Relaxed point defects in La4O4SeS2 (Amm2)

Each is one defect in a periodic cell, named by the atoms that it adds and removes. Nearby atoms may have rearranged, and its site needn't be the most stable one. Unless it was free, the lattice is the bulk crystal's, which may come from another functional.

One interstitial O atom (La20O21S10Se5, charge -4), relaxed in r2SCAN:
56
Lattice="-8.5313 -2.0338 6.513 -8.5313 -2.0338 -6.513 8.5313 -8.1352 0" pbc="T T T"
La -4.3 -6.092 -6.414
O -4.277 -8.138 -5.068
O -4.265 -4.054 -5.114
La -2.07 -8.074 -4.192
La -6.447 -4.036 -4.086
La -6.481 -8.149 -3.8
Se -8.402 -5.857 -2.558
Se 0.065 -6.087 -2.417
Se -0.547 -10.056 -2.349
S -4.999 -5.804 -2.155
S -3.01 -10.205 -2.102
S -5.476 -10.661 -1.956
S -2.879 -5.991 -1.994
S -2.739 -1.981 -1.957
S -11.634 -6.196 -1.905
S 3.076 -6.112 -1.918
S -6.118 -1.988 -1.598
O -6.506 -8.084 -1.437
La -8.348 -8.109 -0.186
La -4.538 -8.176 -0.139
La -8.459 -4.02 -0.062
La -12.801 -4.128 0.009
La -4.258 -3.966 -0.006
La 4.221 -8.156 0.092
La 0.054 -8.118 0.059
La 0.034 -4.082 0.087
O -2.145 -8.137 1.018
O -10.614 -4.06 1.046
O -8.492 -10.165 1.132
O -10.683 -8.11 1.099
O 6.417 -8.107 1.062
O -8.478 -6.069 1.109
O -6.396 -4.082 1.113
O -2.128 -4.066 1.106
O 2.109 -8.109 1.242
O -0.022 -6.096 1.242
O -14.974 -4.074 1.177
O 2.111 -4.054 1.169
O -8.549 -2.041 1.181
O -0.011 -1.992 1.161
O -4.328 -10.195 1.348
O -6.4 -8.171 1.298
O -4.315 -6.103 1.273
O -4.264 -2.028 1.392
La -2.153 -10.141 2.32
La -10.548 -6.089 2.336
La -2.169 -6.136 2.339
La -6.437 -6.113 2.383
La -6.473 -2.05 2.408
La -2.087 -2.066 2.428
La -6.474 -10.197 2.453
Se -0.297 -8.201 3.994
Se -8.34 -4.111 4.188
S -3.288 -8.161 4.502
S -5.942 -4.195 4.581
La -0.011 -10.153 6.489

One interstitial O atom (La20O21S10Se5, charge -1, atomic moments summing to 0.8 μB), loosely relaxed in r2SCAN:
56
Lattice="-8.5313 -2.0338 6.513 -8.5313 -2.0338 -6.513 8.5313 -8.1352 0" pbc="T T T"
La -4.288 -6.111 -6.352
O -4.279 -4.071 -5.072
O -4.27 -8.131 -5.035
La -2.017 -8.091 -4.157
La -6.525 -4.039 -4.131
Se -0.027 -10.124 -2.473
Se -8.644 -6.015 -2.507
Se -0.068 -6.096 -2.44
S -5.271 -10.475 -2.029
S -3.178 -10.204 -2
S -3.204 -6.04 -1.993
S -5.299 -5.795 -2.016
S -5.375 -1.986 -1.952
S -3.227 -2.006 -1.984
S 3.094 -6.106 -1.906
O -6.279 -8.113 -1.53
La -8.343 -8.13 -0.127
La -4.409 -8.135 0.048
La -0.015 -8.11 0.027
La -8.54 -4.064 -0.031
La 0.001 -4.087 0.03
La -12.812 -4.107 0.129
La -4.278 -4.027 0.14
La 4.224 -8.116 0.171
O -8.498 -10.155 1.1
O -0.04 -10.173 1.126
O -10.649 -8.132 1.094
O -2.142 -8.125 1.074
O 6.428 -8.107 1.085
O -8.498 -6.108 1.108
O -14.982 -4.073 1.097
O -10.634 -4.088 1.081
O -6.451 -4.054 1.11
O -2.121 -4.063 1.109
O -0.031 -2.018 1.124
O 2.074 -8.143 1.157
O -0.037 -6.097 1.203
O 2.078 -4.054 1.154
O -6.415 -8.135 1.283
O -4.31 -10.187 1.4
O -4.312 -6.085 1.408
O -4.285 -2.02 1.447
La -6.507 -10.181 2.432
La -2.101 -10.151 2.358
La -10.551 -6.131 2.361
La -6.509 -6.087 2.438
La -2.103 -6.124 2.39
La -6.541 -2.055 2.396
La -2.057 -2.017 2.395
La 2.038 -6.095 2.575
Se -0.122 -8.211 3.997
Se -8.587 -4.094 4.035
S -3.286 -8.148 4.539
S -3.273 -4.086 4.515
S -5.422 -4.115 4.571
La -0.016 -10.163 6.474

One interstitial O atom (La20O21S10Se5, charge -3, atomic moments summing to 0.7 μB), loosely relaxed in r2SCAN:
56
Lattice="-8.5313 -2.0338 6.513 -8.5313 -2.0338 -6.513 8.5313 -8.1352 0" pbc="T T T"
La -4.313 -6.121 -6.314
O -4.289 -4.051 -5.074
O -4.296 -8.128 -5.008
La -2.048 -8.093 -4.146
La -6.516 -4.01 -4.084
La -6.52 -8.143 -3.804
Se -0.239 -10.096 -2.49
Se -8.593 -5.943 -2.542
Se 0.037 -6.104 -2.438
S -5.237 -10.545 -2.054
S -5.048 -5.802 -2.129
S -3.081 -10.261 -2.027
S -2.93 -5.997 -1.976
S 3.092 -6.083 -1.911
S -5.765 -1.958 -1.768
S -2.877 -1.952 -1.838
O -6.543 -8.112 -1.438
La -8.368 -8.127 -0.159
La -4.561 -8.141 -0.112
La 0 -8.116 0.042
La 8.451 -8.142 -0.047
La -0.01 -4.087 0.048
La -8.525 -4.046 -0.043
La -4.266 -3.969 0.025
La 4.194 -8.136 0.133
La -12.816 -4.112 0.108
O -2.165 -8.149 1.035
O -8.523 -10.177 1.11
O -0.048 -10.178 1.133
O -10.695 -8.108 1.15
O 6.387 -8.098 1.087
O -8.504 -6.079 1.116
O -15.005 -4.086 1.087
O -10.637 -4.073 1.088
O -6.429 -4.062 1.06
O -2.143 -4.071 1.113
O -0.044 -2.012 1.131
O 2.064 -8.129 1.207
O -0.052 -6.1 1.224
O 2.061 -4.037 1.186
O -6.42 -8.16 1.306
O -4.329 -6.098 1.301
O -4.344 -10.199 1.357
O -4.295 -2.022 1.431
La -2.149 -10.147 2.348
La -2.165 -6.159 2.319
La -6.514 -10.21 2.443
La -10.544 -6.09 2.388
La -6.467 -6.088 2.401
La -6.517 -2.07 2.39
La -2.085 -2.02 2.401
Se -0.185 -8.251 3.982
Se -8.322 -4.113 4.04
S -3.28 -8.124 4.547
S -5.329 -4.151 4.531
S -3.152 -4.117 4.556

One interstitial Se atom (La20O20S10Se6, charge +2), loosely relaxed in r2SCAN:
56
Lattice="-8.5313 -2.0338 6.513 -8.5313 -2.0338 -6.513 8.5313 -8.1352 0" pbc="T T T"
La -4.296 -6.095 -6.417
La -8.594 -2.094 -6.426
O -6.48 -2.089 -5.282
O -4.313 -8.1 -5.134
O -4.323 -4.097 -5.063
La -2.125 -8.097 -4.106
La -6.515 -4.148 -4.079
S -4.425 -10.176 -2.4
Se -8.584 -6.118 -2.425
Se 0.056 -6.131 -2.419
Se -8.42 -2.037 -2.422
S -5.328 -6.147 -1.975
S -3.35 -2.022 -2.006
S -3.181 -6.138 -1.93
S -5.497 -2.02 -1.891
S -2.004 -10.17 -1.644
Se -6.531 -10.187 -1.452
La -8.625 -4.11 0.03
La -0.068 -4.073 -0.007
La -8.578 -8.086 0.06
La -0.083 -8.119 0.06
La -4.342 -4.085 0.089
La -4.296 -8.084 0.163
La 4.208 -8.147 0.159
La -12.869 -4.138 0.161
O -6.5 -4.08 1.127
O -2.172 -4.063 1.105
O 2.053 -4.089 1.086
O -8.585 -10.171 1.184
O 6.363 -8.158 1.228
O -10.681 -8.13 1.151
O -6.455 -8.09 1.169
O -2.171 -8.11 1.226
O 2.043 -8.131 1.194
O -8.594 -6.097 1.227
O -0.06 -6.093 1.196
O -10.725 -4.118 1.165
O -8.597 -2.051 1.192
O -0.069 -2.063 1.221
O -4.326 -10.179 1.333
O -4.316 -6.083 1.441
O -4.33 -2.086 1.384
La -2.144 -10.224 2.4
La -6.502 -10.132 2.398
La 2.03 -6.052 2.385
La -2.13 -6.039 2.427
La -6.521 -2.099 2.381
La -2.154 -2.09 2.426
La -10.645 -6.124 2.478
La -6.524 -6.089 2.463
Se -0.182 -8.14 4.043
Se -8.657 -4.045 4.092
S -5.193 -8.156 4.473
S -3.288 -4.054 4.551
S -5.435 -4.045 4.572
S -3.047 -8.162 4.663

One interstitial Se atom (La20O20S10Se6, charge +4), loosely relaxed in r2SCAN:
56
Lattice="-8.5313 -2.0338 6.513 -8.5313 -2.0338 -6.513 8.5313 -8.1352 0" pbc="T T T"
O -4.23 -4.068 -5.162
La -2.053 -8.136 -4.234
La -6.413 -4.075 -4.135
Se -4.819 -10.201 -3.122
Se 0.022 -10.152 -2.493
Se 0.021 -6.154 -2.46
Se -8.446 -6.096 -2.48
S -5.119 -6.111 -2.086
S -3.41 -2.023 -2.123
S -2.989 -6.157 -1.951
S -5.534 -2.01 -1.895
S -2.098 -10.157 -1.681
S 2.162 -6.196 -1.692
S -6.278 -10.16 -1.485
La -8.567 -4.104 -0.06
La 0.056 -4.057 -0.064
La -12.737 -8.122 0.018
La -8.478 -8.104 -0.007
La -0.148 -8.149 -0.032
La -16.994 -4.114 -0.005
La -4.23 -4.09 0.012
La 4.337 -8.177 0.051
La -4.245 -8.092 0.103
La -12.782 -4.118 0.076
O -6.429 -4.156 1.018
O -2.046 -4.081 1.015
O 2.158 -3.994 1.044
O -8.473 -10.182 1.144
O 0.087 -10.116 1.143
O 6.412 -8.166 1.074
O -10.594 -8.143 1.091
O -2.106 -8.112 1.102
O -8.522 -6.103 1.145
O -10.638 -4.106 1.074
O 0.033 -2.052 1.136
O -6.373 -8.113 1.162
O 0.089 -6.175 1.155
O 4.312 -6.072 1.213
O -14.91 -4.099 1.162
O -4.246 -10.181 1.286
O -4.219 -2.111 1.276
O -4.259 -6.1 1.36
O 2.53 -8.17 1.925
La -6.404 -10.167 2.336
La -2.092 -10.226 2.329
La -2.036 -2.122 2.32
La -10.592 -6.081 2.357
La -6.451 -6.116 2.381
La -2.071 -6.045 2.35
La 2.073 -5.828 2.379
La -6.49 -2.365 2.4
Se -8.604 -4.074 4.035
S -3.264 -8.163 4.316
Se -0.986 -8.149 4.359
S -5.307 -4.113 4.525
S -3.166 -4.052 4.487

One interstitial Se atom (La20O20S10Se6, charge -2), loosely relaxed in r2SCAN:
56
Lattice="-8.5313 -2.0338 6.513 -8.5313 -2.0338 -6.513 8.5313 -8.1352 0" pbc="T T T"
La -4.273 -6.115 -6.48
O -4.24 -4.167 -5.1
La -6.472 -4.099 -4.156
La -2.098 -8.14 -4.137
Se -4.842 -9.883 -2.911
Se -8.506 -6.094 -2.533
Se -0.085 -6.123 -2.515
Se -7.903 -2.062 -2.405
S -5.141 -2.069 -2.115
S -5.4 -6.167 -2.035
S -3.248 -6.168 -2.004
S -11.593 -6.099 -1.954
S 3.05 -6.093 -1.984
S -2.857 -2.073 -1.85
S -2.251 -10.332 -1.238
S -5.985 -10.417 -1.112
La -8.479 -8.18 -0.052
La -0.189 -8.226 -0.114
La -0.148 -4.01 -0.091
La 4.211 -8.155 0.025
La -4.315 -4.058 0.041
La -8.643 -4.038 -0.049
La -4.259 -8.262 0.056
La -12.705 -4.098 0.155
O 1.983 -8.143 0.873
O 2.016 -4.041 0.935
O -0.157 -6.083 0.992
O -6.46 -4.039 1.033
O -8.545 -10.205 1.146
O -10.626 -8.208 1.06
O -6.425 -8.127 1.137
O -2.203 -8.117 1.148
O -8.546 -6.136 1.094
O -14.95 -4.138 1.109
O -2.181 -4.014 1.127
O -0.084 -2.004 1.144
O 6.386 -8.116 1.161
O -8.554 -2.047 1.206
O -4.313 -6.094 1.345
O 4.223 -6.089 1.284
O -10.627 -4.171 1.294
O -4.302 -2.04 1.316
O -4.244 -10.205 1.559
La 1.871 -6.06 2.171
La -6.485 -6.086 2.337
La -6.521 -1.992 2.336
La -6.444 -10.191 2.401
La -2.068 -10.187 2.449
La -10.558 -6.178 2.422
La -2.138 -6.1 2.364
La -2.123 -1.996 2.421
Se -0.304 -8.07 3.941
Se -8.281 -4.053 4.035
S -3.324 -8.125 4.457
S -5.222 -4.037 4.47
La -8.51 -2.034 6.47

One interstitial Se atom (La20O20S10Se6, charge -4), loosely relaxed in r2SCAN:
56
Lattice="-8.5313 -2.0338 6.513 -8.5313 -2.0338 -6.513 8.5313 -8.1352 0" pbc="T T T"
O -4.292 -4.118 -5.165
La -6.481 -4.075 -4.241
La -2.154 -8.156 -4.118
Se -4.679 -10.299 -3.045
Se -8.322 -2.108 -2.7
Se 0.316 -6.129 -2.526
Se -7.816 -6.145 -2.289
S -5.462 -6.168 -2.181
S -5.369 -2.102 -2.077
S -3.192 -2.068 -1.995
S -10.659 -6.083 -1.658
S -2.669 -6.112 -1.584
S -5.867 -10.063 -1.212
S -2.372 -10.133 -0.958
La -0.262 -8.175 -0.114
La -8.788 -4.065 -0.087
La -0.147 -4.105 -0.1
La 4.175 -8.162 -0.028
La -8.607 -8.118 -0.017
La -12.762 -4.078 -0.004
La -4.317 -4.137 0.012
La -4.244 -8.103 0.12
O 1.962 -8.142 0.815
O 2.029 -4.096 0.926
O -14.978 -4.119 1.002
O -6.514 -4.103 0.97
O -8.625 -10.185 1.09
O -6.481 -8.086 1.079
O 6.342 -8.14 1.112
O -0.117 -6.077 1.12
O -8.577 -2.064 1.145
O -0.105 -2.068 1.097
O -10.706 -8.205 1.189
O -8.628 -6.111 1.178
O 4.22 -6.079 1.204
O -2.173 -4.02 1.208
O -4.314 -2.074 1.226
O -2.201 -8.043 1.291
O -10.742 -4.179 1.259
O -4.329 -6.046 1.449
O -4.341 -10.184 1.602
La 2.006 -6.165 2.188
La -6.582 -2.132 2.288
La -6.495 -10.174 2.368
La -2.145 -10.185 2.383
La -6.538 -6.053 2.403
La -2.161 -2.023 2.389
La -10.647 -6.165 2.464
La -2.132 -6.074 2.468
Se -0.184 -8.133 3.909
Se -8.756 -4.078 4.013
S -5.326 -8.133 4.44
S -3.143 -8.139 4.536
S -5.433 -4.028 4.461
La -4.286 -6.04 6.456
La -8.549 -2.039 6.456

One interstitial Se atom (La20O20S10Se6, charge +1, atomic moments summing to 0.7 μB), loosely relaxed in r2SCAN:
56
Lattice="-8.5313 -2.0338 6.513 -8.5313 -2.0338 -6.513 8.5313 -8.1352 0" pbc="T T T"
La -4.309 -6.104 -6.429
La -8.57 -2.076 -6.422
O -4.328 -8.105 -5.137
O -4.312 -4.092 -5.089
La -2.153 -8.113 -4.094
La -6.495 -4.137 -4.087
Se -8.585 -6.12 -2.416
Se -0.076 -6.138 -2.419
S -4.203 -10.174 -2.328
Se -8.111 -2.031 -2.299
S -5.377 -6.138 -1.967
S -5.248 -2.02 -1.986
S -3.226 -6.13 -1.947
S 2.964 -6.115 -1.934
S -3.066 -2.033 -1.932
Se -6.574 -10.179 -1.673
S -1.863 -10.175 -1.71
La -0.072 -4.071 0.019
La -8.569 -8.117 0.073
La -4.318 -8.113 0.127
La -0.091 -8.116 0.072
La 4.207 -8.145 0.145
La -12.87 -4.101 0.13
La -8.631 -4.098 0.054
La -4.332 -4.084 0.089
O -10.695 -8.148 1.133
O -6.49 -4.081 1.113
O -2.176 -4.069 1.118
O 2.051 -4.076 1.092
O -8.586 -10.188 1.244
O -0.065 -10.168 1.233
O -6.455 -8.098 1.172
O -2.195 -8.112 1.177
O 2.05 -8.146 1.2
O 6.361 -8.143 1.213
O -8.597 -6.104 1.226
O -0.061 -6.097 1.225
O -14.988 -4.116 1.195
O -10.734 -4.108 1.162
O -0.07 -2.053 1.241
O -4.325 -10.173 1.348
O -4.339 -6.094 1.427
O -4.324 -2.081 1.38
La -2.149 -10.212 2.404
La -6.495 -10.134 2.404
La -2.155 -6.06 2.427
La 2.026 -6.066 2.387
La -6.51 -2.09 2.387
La -2.16 -2.072 2.427
La -10.649 -6.123 2.453
La -6.537 -6.09 2.457
Se -8.56 -4.045 4.097
Se -0.501 -8.148 4.207
S -3.375 -8.165 4.527
S -5.393 -4.052 4.556
S -3.243 -4.051 4.558

One interstitial Se atom (La20O20S10Se6, charge -1, atomic moments summing to 0.7 μB), loosely relaxed in r2SCAN:
56
Lattice="-8.5313 -2.0338 6.513 -8.5313 -2.0338 -6.513 8.5313 -8.1352 0" pbc="T T T"
O -4.321 -4.128 -5.189
La -2.187 -8.124 -4.152
La -6.49 -4.133 -4.163
Se -8.512 -6.104 -2.49
Se -0.231 -6.134 -2.489
Se -4.018 -10.187 -2.267
S -4.782 -2.046 -2.237
S -1.407 -10.188 -2.001
S -11.583 -6.091 -1.957
S -5.444 -6.127 -2.026
S -3.275 -6.118 -2.034
Se -7.326 -2.043 -1.996
S 2.813 -6.125 -1.938
S -6.437 -10.171 -1.824
S -2.4 -2.061 -1.804
La -8.58 -8.159 -0.018
La -0.112 -8.155 0
La 4.203 -8.154 0.021
La -4.363 -8.129 0.047
La 8.459 -8.149 -0.019
La -8.642 -4.071 0.001
La -4.335 -4.063 0.009
La -0.113 -4.071 -0.02
La 4.193 -4.09 -0.012
La -12.897 -4.106 0.059
O -10.71 -8.158 1.04
O 2.027 -4.086 1.031
O 2.051 -8.15 1.113
O -6.487 -8.115 1.107
O -2.233 -8.14 1.076
O 6.329 -8.12 1.11
O -15.007 -4.117 1.114
O -10.762 -4.094 1.14
O -6.486 -4.069 1.054
O -2.204 -4.096 1.098
O -8.585 -10.208 1.213
O -0.1 -10.176 1.247
O -8.621 -6.109 1.16
O -0.084 -6.119 1.161
O -0.091 -2.024 1.205
O -4.354 -10.169 1.283
O -4.351 -6.095 1.34
O 4.169 -6.083 1.298
O -4.336 -2.064 1.28
La -6.491 -10.152 2.355
La -2.203 -10.198 2.389
La -10.682 -6.133 2.382
La -6.528 -6.097 2.375
La -2.174 -6.102 2.384
La 1.996 -6.115 2.352
La -2.175 -2.057 2.365
La -6.503 -2.033 2.369
Se -8.14 -4.071 4.126
Se -0.679 -8.156 4.184
S -3.498 -8.158 4.397
S -5.268 -4.062 4.428

One interstitial Se atom (La20O20S10Se6, charge -3, atomic moments summing to 0.7 μB), loosely relaxed in r2SCAN:
56
Lattice="-8.5313 -2.0338 6.513 -8.5313 -2.0338 -6.513 8.5313 -8.1352 0" pbc="T T T"
O -4.252 -4.14 -5.136
La -2.155 -8.157 -4.155
La -6.461 -4.116 -4.144
Se -4.549 -10.092 -3.094
Se -8.515 -6.11 -2.509
Se -0.146 -6.125 -2.49
Se -7.886 -2.071 -2.374
S -5.156 -2.076 -2.125
S -5.409 -6.192 -2.03
S -3.251 -6.176 -2.022
S -11.612 -6.056 -1.978
S 2.985 -6.09 -1.98
S -2.85 -2.08 -1.868
S -2.204 -10.254 -1.131
S -6.173 -10.238 -0.984
La -0.18 -8.217 -0.089
La -8.465 -12.179 -0.046
La -8.466 -8.2 -0.037
La 4.218 -8.158 0.021
La -4.303 -4.082 0.015
La -8.654 -4.03 -0.035
La -0.097 -4.041 -0.047
La -4.272 -8.254 0.057
La -12.767 -4.024 0.1
O 1.987 -8.154 0.881
O -10.641 -8.193 1.04
O -6.459 -4.051 1.013
O 2.041 -4.076 0.987
O 6.419 -8.12 1.07
O -8.557 -6.129 1.101
O -0.096 -6.098 1.064
O -2.157 -4.03 1.108
O -0.061 -2.012 1.148
O -8.586 -10.205 1.214
O -6.432 -8.09 1.193
O -2.201 -8.089 1.164
O 4.223 -6.03 1.187
O -14.939 -4.177 1.16
O -4.285 -2.096 1.237
O -8.537 -2.047 1.242
O -10.662 -4.163 1.264
O -4.311 -6.081 1.351
O -4.252 -10.194 1.562
La 1.977 -6.135 2.235
La -6.492 -6.071 2.345
La -6.488 -2.009 2.338
La -6.458 -10.19 2.382
La -2.08 -10.189 2.433
La -10.589 -6.167 2.391
La -2.128 -6.09 2.375
La -2.135 -1.983 2.375
Se -0.388 -8.102 3.976
Se -8.276 -4.064 4.051
S -3.378 -8.123 4.419
S -5.249 -4.018 4.454
La -4.28 -6.087 6.512

One interstitial Se atom (La20O20S10Se6, charge -5, atomic moments summing to 0.7 μB), relaxed in r2SCAN:
56
Lattice="-8.5313 -2.0338 6.513 -8.5313 -2.0338 -6.513 8.5313 -8.1352 0" pbc="T T T"
O -4.281 -4.14 -5.149
La -6.483 -4.095 -4.213
La -2.17 -8.171 -4.149
Se -4.509 -10.175 -3.143
Se -8.364 -2.101 -2.679
Se 0.309 -6.114 -2.511
Se -7.854 -6.141 -2.288
S -5.489 -6.192 -2.171
S -5.383 -2.1 -2.067
S -3.21 -2.08 -2.01
S -10.664 -6.087 -1.681
S -2.697 -6.168 -1.627
S -6.11 -10.179 -0.954
S -2.379 -10.183 -0.862
La -0.273 -8.179 -0.111
La -8.778 -4.06 -0.06
La -0.136 -4.09 -0.095
La 4.19 -8.153 -0.01
La -8.552 -8.149 -0.019
La -4.328 -4.163 -0.015
La -12.78 -4.074 0.015
La -4.295 -8.166 0.08
O 1.961 -8.135 0.811
O 2.031 -4.091 0.924
O 6.397 -8.143 0.994
O -6.507 -4.085 0.988
O -8.643 -10.19 1.132
O -0.12 -6.077 1.104
O 4.226 -6.031 1.145
O -14.957 -4.175 1.095
O -0.089 -2.061 1.095
O -10.688 -8.202 1.159
O -6.474 -8.027 1.153
O -8.614 -6.114 1.172
O -2.175 -4.02 1.173
O -8.538 -2.052 1.164
O -4.317 -2.123 1.17
O -2.23 -8.041 1.253
O -10.73 -4.2 1.279
O -4.336 -6.053 1.426
O -4.324 -10.182 1.668
La 2.022 -6.165 2.184
La -6.518 -2.068 2.303
La -2.182 -1.987 2.338
La -6.491 -10.173 2.353
La -2.132 -10.18 2.377
La -2.149 -6.078 2.435
La -6.533 -6.029 2.416
La -10.633 -6.186 2.454
Se -0.2 -8.1 3.855
Se -8.768 -4.074 4.022
S -5.338 -8.127 4.442
S -3.155 -8.131 4.514
S -5.443 -3.991 4.476
La 0.064 -10.15 6.427
La -4.269 -6.022 6.438

One interstitial S atom (La20O20S11Se5, charge +2), loosely relaxed in r2SCAN:
56
Lattice="-8.5313 -2.0338 6.513 -8.5313 -2.0338 -6.513 8.5313 -8.1352 0" pbc="T T T"
La -4.277 -6.039 -6.333
O -4.312 -8.135 -5.167
O -4.298 -4.034 -5.059
La -2.129 -8.184 -4.099
La -6.51 -4.039 -4.039
Se -0.043 -6.096 -2.466
Se -0.112 -10.13 -2.407
Se -8.458 -6.12 -2.418
S -3.344 -10.148 -1.993
S -5.145 -6.108 -2.025
S -3.28 -2.004 -1.954
S -5.484 -10.151 -1.875
S -11.71 -6.132 -1.923
S -5.427 -1.995 -1.929
S -3.009 -6.111 -1.845
S 1.905 -6.104 -1.32
La 8.445 -8.152 0.04
La -8.577 -4.071 -0.002
La -0.034 -8.188 0.096
La -8.606 -8.113 0.062
La -12.855 -4.071 0.103
La -4.27 -4.053 0.114
La -0.021 -3.999 0.068
La 4.21 -8.196 0.175
La -4.302 -8.136 0.164
O -15.015 -4.062 1.136
O -10.683 -4.05 1.114
O -6.455 -4.087 1.099
O -8.591 -10.17 1.205
O -2.143 -8.151 1.224
O 6.348 -8.173 1.176
O -6.478 -8.121 1.175
O -8.58 -6.087 1.205
O -0.03 -6.09 1.183
O -2.126 -4.049 1.162
O 2.099 -4.009 1.186
O -8.571 -2.058 1.224
O -0.044 -2.012 1.234
O 2.072 -8.18 1.251
O -10.684 -8.101 1.255
O -4.306 -10.197 1.417
O -4.287 -6.071 1.412
O -4.307 -2.056 1.461
La -6.509 -10.214 2.39
La -2.115 -10.206 2.44
La -6.488 -6.051 2.393
La -2.086 -6.061 2.418
La 2.046 -6.054 2.413
La -10.646 -6.023 2.438
La -6.494 -2.104 2.448
La -2.096 -2.044 2.487
Se 0.098 -8.127 4.112
Se -8.566 -4.07 4.094
S -4.812 -8.131 4.196
S -5.325 -4.109 4.556
S -2.035 -8.122 4.809

One interstitial S atom (La20O20S11Se5, charge +4), loosely relaxed in r2SCAN:
56
Lattice="-8.5313 -2.0338 6.513 -8.5313 -2.0338 -6.513 8.5313 -8.1352 0" pbc="T T T"
La -0.02 -10.128 -6.452
La -4.336 -6.093 -6.393
O -2.094 -10.123 -5.226
O -4.314 -4.066 -5.074
La -2.131 -8.045 -4.056
La -6.496 -4.068 -4.125
La -6.521 -7.924 -3.905
Se 0.182 -10.103 -2.361
Se -0.057 -6.088 -2.399
Se -8.654 -6.048 -2.388
S -4.895 -1.983 -2.211
S -5.034 -10.138 -2.1
S -3.312 -6.061 -1.915
S -5.462 -6.003 -1.868
S -2.902 -10.13 -1.821
S -2.066 -2.012 -1.685
S -6.529 -2.017 -1.042
O 2.035 -8.846 -0.186
La -8.612 -8.13 0.025
La -0.371 -8.025 -0.028
La -4.337 -8.108 0.148
La 4.481 -8.057 0.098
La -8.619 -4.129 0.142
La -0.068 -4.077 0.078
La -4.291 -4.14 0.248
La -12.829 -4.035 0.164
O -10.731 -8.138 1.147
O -6.487 -8.133 1.114
O -8.596 -10.146 1.237
O -0.044 -10.108 1.189
O -2.22 -8.078 1.242
O 0.053 -6.163 1.237
O -2.151 -4.113 1.22
O 2.053 -4.051 1.183
O -14.997 -4.02 1.177
O -0.05 -2.009 1.241
O -8.602 -6.127 1.25
O -10.684 -4.065 1.261
O -6.479 -4.103 1.315
O -4.295 -10.13 1.442
O 4.119 -6.183 1.438
O -4.332 -1.977 1.373
O -4.317 -6.1 1.512
La -6.495 -10.086 2.405
La -2.119 -2.07 2.449
La -2.094 -10.129 2.466
La -6.518 -6.174 2.491
La -10.666 -6.139 2.469
La -6.492 -2.104 2.45
La -2.104 -6.086 2.567
Se 0.213 -8.129 4.044
Se -8.468 -4.067 4.15
S -3.392 -4.028 4.532
S -5.22 -8.151 4.556
S -3.08 -8.117 4.625
S -5.528 -4.029 4.672

One interstitial S atom (La20O20S11Se5, charge -2), relaxed in r2SCAN:
56
Lattice="-8.5313 -2.0338 6.513 -8.5313 -2.0338 -6.513 8.5313 -8.1352 0" pbc="T T T"
O -6.446 -2.099 -5.226
O -4.26 -4.161 -4.944
La -2.148 -8.218 -4.304
La -6.554 -4.152 -4.046
S -4.265 -10.17 -3.833
Se -0.103 -10.185 -2.509
Se -8.53 -6.1 -2.466
Se -0.016 -6.096 -2.477
S -3.212 -2.135 -2.05
S -5.341 -6.294 -1.978
S -3.187 -6.295 -1.984
S -11.718 -5.911 -1.982
S -5.35 -2.132 -2.038
S -5.339 -10.17 -1.174
S -3.185 -10.168 -1.176
La -0.155 -8.132 -0.073
La 4.267 -8.137 -0.091
La -16.905 -4.072 -0.076
La -8.451 -8.14 -0.007
La -12.789 -8.017 0.007
La -4.271 -4.183 0.005
La -8.609 -4.064 -0.006
La 0.002 -4.067 -0.032
La -4.271 -8.112 0.425
La -12.786 -4.095 0.424
O 1.979 -8.138 0.738
O 6.555 -8.135 0.738
O -10.588 -8.129 1.028
O -6.471 -4.076 1.028
O -8.503 -10.176 1.115
O -0.024 -10.162 1.116
O -8.528 -6.101 1.15
O 0.003 -6.088 1.123
O 4.273 -5.907 1.053
O -2.086 -4.08 1.055
O 2.089 -4.056 1.058
O -4.27 -2.229 1.053
O -0.001 -2.044 1.123
O -6.472 -8.075 1.27
O -2.083 -8.067 1.289
O -10.586 -4.128 1.27
O -4.268 -6.01 1.565
O -4.261 -10.171 1.861
La 2.159 -6.184 2.23
La -6.381 -1.952 2.212
La -2.157 -1.953 2.231
La -10.537 -6.195 2.45
La -6.539 -10.177 2.499
La -1.986 -10.161 2.503
La -6.521 -6.005 2.453
La -1.973 -6.014 2.469
Se 0.108 -8.109 4.003
Se -8.511 -4.069 4.036
S -5.314 -8.036 4.463
S -3.176 -8.037 4.477
S -5.34 -3.876 4.526

One interstitial S atom (La20O20S11Se5, charge -4), loosely relaxed in r2SCAN:
56
Lattice="-8.5313 -2.0338 6.513 -8.5313 -2.0338 -6.513 8.5313 -8.1352 0" pbc="T T T"
O -6.407 -2.106 -5.221
O -4.251 -4.196 -4.953
La -2.135 -8.217 -4.313
La -6.528 -4.157 -4.069
S -4.257 -10.168 -3.864
Se -0.187 -10.192 -2.527
Se 0.422 -6.046 -2.451
Se -8.622 -6.09 -2.292
S -3.337 -2.132 -2.122
S -11.13 -5.928 -1.976
S -5.522 -2.122 -1.998
S -6.034 -6.273 -1.919
S -2.727 -6.283 -1.699
S -5.34 -10.17 -1.188
S -3.185 -10.179 -1.187
La -0.203 -8.094 -0.117
La 4.271 -8.135 -0.132
La -12.768 -7.997 -0.066
La -4.292 -4.207 -0.074
La 0.004 -4.07 -0.069
La -8.401 -8.128 0.026
La -8.628 -4.071 0.035
La -4.272 -8.02 0.284
La -12.784 -4.181 0.304
O 1.971 -8.13 0.707
O 6.573 -8.138 0.703
O 4.288 -5.896 1.017
O -4.28 -2.238 1.012
O -8.471 -10.187 1.097
O -0.044 -10.147 1.101
O -10.565 -8.148 1.077
O -0.005 -6.077 1.137
O -2.089 -4.054 1.058
O 2.095 -4.086 1.073
O -6.482 -4.047 1.094
O 0.016 -2.059 1.134
O -6.418 -8.043 1.242
O -8.521 -6.101 1.208
O -10.625 -4.165 1.236
O -2.119 -8.067 1.282
O -4.273 -5.977 1.547
O -4.261 -10.176 1.795
La 2.187 -6.183 2.203
La -2.177 -1.953 2.19
La -6.381 -1.944 2.207
La -2.003 -6.021 2.433
La -6.461 -10.169 2.46
La -2.06 -10.168 2.458
La -10.557 -6.244 2.514
La -6.487 -5.962 2.514
Se 0.195 -8.108 3.984
Se -8.943 -4.113 4.063
S -5.184 -8.037 4.394
S -2.998 -8.046 4.517
S -5.792 -3.891 4.823
La -8.314 -2.074 6.396
